Relaxed crystal structures

KV(SO4)2 (C2/m), relaxed in r2SCAN:
{"group": "C2/m", "cell": {"a": 8.213, "b": 5.162, "c": 7.837, "beta": 94.23}, "sites": [["K", "2a", 0, 0, 0], ["V", "2c", 0, 0, 0.5], ["S", "4i", 0.371, 0, 0.7009], ["O", "4i", 0.2416, 0, 0.5612], ["O", "4i", 0.3133, 0, 0.8708], ["O", "8j", 0.0226, 0.2671, 0.319]]}

KFe3GeO7 (P3), relaxed in r2SCAN:
{"group": "P3", "cell": {"a": 5.074, "c": 6.984}, "sites": [["K", "1b", "1/3", "2/3", 0.5], ["Fe", "1b", "1/3", "2/3", 0.0052], ["Fe", "1c", "2/3", "1/3", 0.0075], ["Fe", "1a", 0, 0, 0.2455], ["Ge", "1a", 0, 0, 0.7619], ["O", "1a", 0, 0, 0.5115], ["O", "3d", 0.3434, -0.0017, 0.1566], ["O", "3d", 0.6651, -0.0023, 0.8348]]}

KBaFe2O4 (I-4), relaxed in r2SCAN:
{"group": "I-4", "cell": {"a": 5.924, "c": 6.919}, "sites": [["Fe", "2a", 0, 0, 0], ["Fe", "2c", 0, 0.5, 0.25], ["K", "2b", 0, 0, 0.5], ["Ba", "2d", 0, 0.5, 0.75], ["O", "8g", 0.137, 0.277, 0.0939]]}

KFe3SiO7 (P3), relaxed in r2SCAN:
{"group": "P3", "cell": {"a": 5.015, "c": 6.87}, "sites": [["K", "1b", "1/3", "2/3", 0.515], ["Fe", "1b", "1/3", "2/3", 0.0145], ["Fe", "1c", "2/3", "1/3", 0.0152], ["Fe", "1a", 0, 0, 0.262], ["Si", "1a", 0, 0, 0.7707], ["O", "1a", 0, 0, 0.5341], ["O", "3d", 0.347, -0.0012, 0.1721], ["O", "3d", 0.6861, -0.0028, 0.8449]]}

KFe3SiO7 (P3), relaxed in r2SCAN+U:
{"group": "P3", "cell": {"a": 5.039, "c": 6.869}, "sites": [["K", "1b", "1/3", "2/3", 0.515], ["Fe", "1b", "1/3", "2/3", 0.0145], ["Fe", "1c", "2/3", "1/3", 0.0156], ["Fe", "1a", 0, 0, 0.2615], ["Si", "1a", 0, 0, 0.7712], ["O", "1a", 0, 0, 0.5351], ["O", "3d", 0.3496, -0.0013, 0.1734], ["O", "3d", 0.6873, -0.0029, 0.8459]]}

KFe3CrO7 (P3), relaxed in r2SCAN:
{"group": "P3", "cell": {"a": 5.068, "c": 7.001}, "sites": [["K", "1b", "1/3", "2/3", 0.5], ["Fe", "1b", "1/3", "2/3", 0.0075], ["Fe", "1c", "2/3", "1/3", 0.0118], ["Fe", "1a", 0, 0, 0.2459], ["Cr", "1a", 0, 0, 0.7599], ["O", "1a", 0, 0, 0.5122], ["O", "3d", 0.3445, -0.002, 0.161], ["O", "3d", 0.6688, -0.0026, 0.8399]]}

KFe3VO7 (P3), relaxed in r2SCAN:
{"group": "P3", "cell": {"a": 5.097, "c": 7.046}, "sites": [["K", "1b", "1/3", "2/3", 0.5], ["Fe", "1b", "1/3", "2/3", 0.017], ["Fe", "1c", "2/3", "1/3", 0.0252], ["Fe", "1a", 0, 0, 0.2479], ["V", "1a", 0, 0, 0.7643], ["O", "1a", 0, 0, 0.5178], ["O", "3d", 0.3428, -0.0008, 0.167], ["O", "3d", 0.6772, -0.0012, 0.8419]]}

KFe3SiO7 (P312), relaxed in r2SCAN:
{"group": "P312", "cell": {"a": 4.946, "c": 6.933}, "sites": [["K", "1d", "1/3", "2/3", 0.5], ["Fe", "1c", "1/3", "2/3", 0], ["Si", "1e", "2/3", "1/3", 0], ["Fe", "2g", 0, 0, 0.2381], ["O", "1b", 0, 0, 0.5], ["O", "6l", 0.3744, 0.0285, 0.1484]]}

KFe3SiO7 (Cm), relaxed in r2SCAN:
{"group": "Cm", "cell": {"a": 10.457, "b": 6.374, "c": 4.905, "beta": 90.15}, "sites": [["K", "2a", 0, 0, 0], ["Fe", "2a", 0.3322, 0, 0.055], ["Fe", "4b", 0.2493, 0.2519, 0.5287], ["Si", "2a", 0.4969, 0, 0.5354], ["O", "2a", 0.1873, 0, 0.3767], ["O", "2a", 0.4905, 0, 0.8607], ["O", "2a", 0.6498, 0, 0.4429], ["O", "4b", 0.2573, 0.2274, 0.8891], ["O", "4b", 0.4227, 0.2031, 0.3978]]}
